Relaxed surfaces of Dy2O3 (Ia-3)

Miller indices refer to the conventional cell with roughly a = 10.6 Å. A slab's termination, or an adsorbate's site, needn't be the most stable one. Unless it was free, the lattice is the bulk crystal's, which may come from another functional.

A (332) slab (80 Dy and 120 O atoms), relaxed in r2SCAN with the first 77 atoms held:
200
Lattice="14.9876 0 0 0 17.5745 0 0 0 27.5599" pbc="T T F"
O 13.036 3.416 11.634
O 1.719 3.811 11.564
Dy 5.377 7.885 11.587
O 13.278 12.437 11.649
O 7.58 0.212 11.673
Dy 14.744 4.897 11.712
O 7.262 9.103 11.712
O 1.796 12.29 11.675
O 11.009 0.623 11.856
Dy 3.747 4.793 11.932
Dy 11.241 4.793 11.932
O 3.833 9.505 11.912
O 3.661 0.081 11.952
O 11.472 8.963 12.008
O 0.232 0.483 12.153
Dy 7.737 4.689 12.152
O 9.445 6.17 12.23
O 14.902 9.374 12.191
O 9.203 14.724 12.215
O 5.698 14.871 12.189
Dy 2.117 1.701 12.277
O 5.774 5.775 12.3
Dy 5.62 1.286 12.35
Dy 13.114 1.286 12.35
O 12.95 6.244 12.36
O 2.028 15.068 12.538
Dy 9.124 1.494 12.717
Dy 10.997 16.081 12.842
O 4.065 2.786 12.971
O 7.812 11.66 13.012
O 7.176 2.719 13.112
Dy 0 15.977 13.062
Dy 7.494 15.977 13.062
O 10.923 11.594 13.153
Dy 3.99 15.873 13.282
Dy 5.864 12.885 13.406
O 12.96 16.885 13.585
O 2.037 8.135 13.764
O 9.213 8.604 13.824
Dy 12.871 12.678 13.847
Dy 1.873 13.093 13.773
Dy 9.367 13.093 13.773
O 0.086 5.005 13.933
O 5.543 8.209 13.894
O 9.29 17.083 13.935
O 5.784 17.23 13.909
Dy 7.25 9.69 13.971
O 14.756 13.896 13.971
O 3.515 5.416 14.116
O 11.155 4.874 14.212
Dy 3.747 9.586 14.191
Dy 11.241 9.586 14.191
O 11.327 14.298 14.171
O 3.979 13.756 14.267
O 13.192 2.089 14.448
O 7.726 5.276 14.412
Dy 0.243 9.482 14.412
O 1.71 1.942 14.474
Dy 9.611 6.494 14.536
O 1.951 10.963 14.489
O 7.408 14.167 14.45
Dy 5.62 6.079 14.61
Dy 13.114 6.079 14.61
O 13.268 10.568 14.559
O 5.457 11.037 14.619
O 9.521 2.287 14.798
Dy 1.63 6.287 14.976
Dy 3.504 3.299 15.101
O 11.558 7.579 15.23
Dy 0 3.195 15.321
Dy 7.494 3.195 15.321
O 0.318 16.453 15.271
O 14.67 7.512 15.371
O 3.429 16.387 15.412
Dy 11.484 3.092 15.541
Dy 13.357 0.104 15.666
O 5.466 4.104 15.845
O 5.744 5.117 7.774
O 9.291 5.14 7.774
O 2.021 5.535 8.188
Dy 10.885 6.413 8.519
O 7.734 1.986 8.611
Dy 7.486 6.268 8.617
Dy 0.017 6.32 8.691
O 11.021 1.984 8.782
Dy 4.1 6.15 8.801
Dy 5.988 3.283 8.94
O 12.987 7.08 8.949
Dy 9.377 3.396 9.142
O 14.718 4.258 9.35
O 9.221 16.531 9.325
Dy 1.917 3.595 9.363
O 5.798 7.437 9.429
O 2.02 16.23 9.404
O 5.572 16.222 9.38
Dy 7.294 0.043 9.507
Dy 12.8 3.034 9.453
O 9.305 7.366 9.469
O 0.001 13.087 9.475
O 11.338 4.674 9.686
O 3.586 13.363 9.692
Dy 11.111 0.017 9.761
O 4.008 4.137 9.779
O 11.168 13.027 9.769
Dy 3.775 17.433 9.785
O 1.974 1.45 9.884
O 7.422 4.535 9.948
O 7.655 13.292 9.898
O 13.321 0.928 9.988
O 1.787 9.952 9.981
O 13.175 10.088 9.995
Dy 0.304 17.429 10.023
O 5.394 1.431 10.109
Dy 5.599 14.082 10.135
Dy 9.558 14.426 10.065
Dy 13.121 13.978 10.196
Dy 1.645 14.241 10.346
O 9.462 10.387 10.494
Dy 14.971 11.157 10.596
Dy 3.407 11.34 10.637
O 0.324 6.812 10.701
O 11.583 15.637 10.722
O 3.404 6.747 10.898
Dy 11.454 11.104 10.929
Dy 7.565 11.238 10.891
O 14.628 15.553 10.895
Dy 13.298 8.195 11.039
O 5.457 12.072 11.344
O 9.547 3.304 11.482
Dy 1.894 8.359 11.48
Dy 9.355 8.372 11.462
Dy 1.859 0.283 16.01
Dy 9.367 0.312 16.034
O 9.553 12.943 16.033
O 1.683 13.375 16.068
Dy 5.326 17.417 16.077
O 7.226 1.073 16.249
O 1.793 4.283 16.197
O 13.289 4.439 16.169
O 7.568 9.738 16.171
O 13.068 12.956 16.23
Dy 14.742 14.46 16.233
O 11.012 10.258 16.334
O 3.834 1.513 16.427
O 3.599 9.584 16.418
O 11.473 0.968 16.535
Dy 3.693 14.266 16.544
Dy 11.26 14.308 16.502
O 14.89 1.385 16.718
O 9.191 6.738 16.702
O 5.721 6.841 16.686
O 0.282 10.068 16.743
Dy 2.173 11.247 16.663
Dy 7.756 14.192 16.747
Dy 13.104 10.775 16.77
O 5.746 15.336 16.838
O 9.526 15.792 16.784
O 12.958 15.858 16.841
Dy 5.613 10.846 16.943
O 1.978 7.079 17.042
Dy 9.026 10.96 17.162
O 3.995 12.286 17.284
O 7.854 3.602 17.486
Dy 14.879 7.891 17.506
Dy 10.996 8.1 17.459
O 7.234 12.26 17.485
O 10.912 3.57 17.636
Dy 4.093 7.789 17.696
Dy 7.488 8.006 17.791
O 13.006 8.895 17.912
Dy 5.858 4.902 18.03
O 2.048 0.151 18.227
Dy 9.355 5.197 18.158
Dy 7.197 1.699 18.349
Dy 12.893 4.735 18.317
Dy 1.874 5.063 18.256
O 9.19 0.702 18.421
O 5.667 9.14 18.356
O 9.291 9.165 18.361
O 0.1 14.724 18.402
O 5.473 0.16 18.473
O 14.797 5.886 18.496
Dy 11.331 1.578 18.627
Dy 3.72 1.737 18.579
O 3.888 5.764 18.648
O 11.309 6.186 18.589
O 11.271 14.534 18.712
O 3.521 15.088 18.71
Dy 0.162 1.546 18.898
O 7.498 6.072 18.901
O 7.706 15.155 18.938
Dy 5.62 15.664 18.943
Dy 9.708 16.064 18.949
O 1.895 2.926 19.007
O 5.465 2.921 18.97
Dy 13.099 15.772 19.02
O 13.248 2.659 19.075
Dy 1.547 15.924 19.277
O 11.579 17.215 19.534
O 14.784 17.159 19.813

A (110) slab (32 Dy and 48 O atoms), relaxed in r2SCAN with the first 33 atoms held:
80
Lattice="9.178 0 0 -3.0593 8.6531 0 0 0 29.0153" pbc="T T F"
O 8.126 2.024 11.649
Dy 0 0 11.735
Dy 3.059 4.327 11.735
O -2.007 6.629 11.821
O 3.592 2.119 11.966
Dy 5.92 2.304 11.978
O 0.801 4.242 12.052
O 1.052 1.086 13.444
Dy 5.92 5.549 13.365
O 0.533 7.393 13.454
O 5.067 7.716 13.53
Dy -0.199 2.964 13.608
Dy 2.861 7.29 13.608
O 5.586 0.859 13.686
O 6.792 3.517 13.772
O 3.733 5.13 13.762
Dy 3.258 0.941 13.851
O 0.674 4.332 15.164
O 6.919 6.257 15.25
Dy -2.861 8.513 15.238
O 3.86 2.481 15.396
Dy 6.119 2.163 15.482
Dy 0 6.49 15.482
O 8.377 1.846 15.568
Dy 2.861 4.467 15.725
O 2.259 6.723 15.713
O -0.674 8.647 15.799
Dy -0.199 3.385 17.112
O 5.445 0.809 17.191
O 5.445 7.849 17.201
O 6.652 3.468 17.277
Dy 3.258 1.363 17.355
Dy 6.317 5.689 17.355
O 6.786 0.063 7.738
O 3.828 1.979 7.805
Dy 3.327 4.107 7.921
O 2.149 5.994 8.039
O -2.074 7.051 7.976
Dy 6.105 2.094 8.119
Dy -0.024 6.451 8.157
Dy 8.887 0.147 8.296
O 8.304 2.362 8.317
O 5.355 4.305 8.385
Dy 2.861 7.63 9.457
O 2.404 3.5 9.734
O -0.668 5.147 9.69
O 0.542 7.745 9.741
Dy 3.24 1.332 9.844
Dy 6.311 5.711 9.775
O 1.042 0.946 9.977
O 5.562 1.216 10.026
O 5.059 7.581 9.984
Dy 0.175 3.065 10.086
O 5.329 4.423 11.406
Dy 0.211 6.334 11.53
O 2.526 6.533 11.483
O 4.117 5.276 17.424
O 2.018 3.243 17.517
O -0.513 5.607 17.541
Dy 3.271 7.414 17.559
O 2.211 0.097 18.939
O -0.562 2.172 18.95
Dy 6.281 2.018 18.981
O 2.038 6.349 19.172
O 4.1 2.269 19.303
Dy 3.1 4.282 19.327
Dy 6.094 8.635 19.271
O 6.643 6.413 19.462
Dy -0.183 6.613 19.582
O 3.834 8.56 19.583
Dy 2.731 1.182 20.775
O 1.903 3.274 20.795
O 6.639 3.111 20.867
Dy 2.836 7.267 20.933
Dy -0.201 2.93 20.961
O 4.16 5.524 20.977
O -0.644 5.146 21.12
O 0.577 0.826 21.22
Dy 6.337 5.151 21.175
O 0.836 8.007 21.181
